Relaxed crystal structures

NdErFe17 (R3m), relaxed in r2SCAN:
{"group": "R3m", "cell": {"a": 8.569, "c": 12.398}, "sites": [["Nd", "3a", 0, 0, -0.0022], ["Er", "3a", 0, 0, 0.3194], ["Fe", "3a", 0, 0, 0.5602], ["Fe", "3a", 0, 0, 0.7526], ["Fe", "9b", 0.1663, 0.8337, 0.4903], ["Fe", "9b", 0.1668, 0.8332, 0.8351], ["Fe", "9b", 0.1679, 0.8321, 0.1465], ["Fe", "18c", 0.0428, 0.3747, 0.3238]]}

Nd2Fe17N3 (R-3m), relaxed in r2SCAN:
{"group": "R-3m", "cell": {"a": 8.797, "c": 12.573}, "sites": [["Nd", "6c", 0, 0, 0.3426], ["Fe", "6c", 0, 0, 0.0948], ["Fe", "9d", 0.5, 0, 0.5], ["Fe", "18f", 0.283, 0, 0], ["Fe", "18h", 0.161, 0.839, 0.1796], ["N", "9e", 0.5, 0, 0]]}

ErFe2Co3 (Cmmm), relaxed in r2SCAN:
{"group": "Cmmm", "cell": {"a": 5.081, "b": 8.388, "c": 3.966}, "sites": [["Er", "2a", 0, 0, 0], ["Co", "4i", 0, 0.3397, 0], ["Co", "2c", 0.5, 0, 0.5], ["Fe", "4f", 0.25, 0.25, 0.5]]}
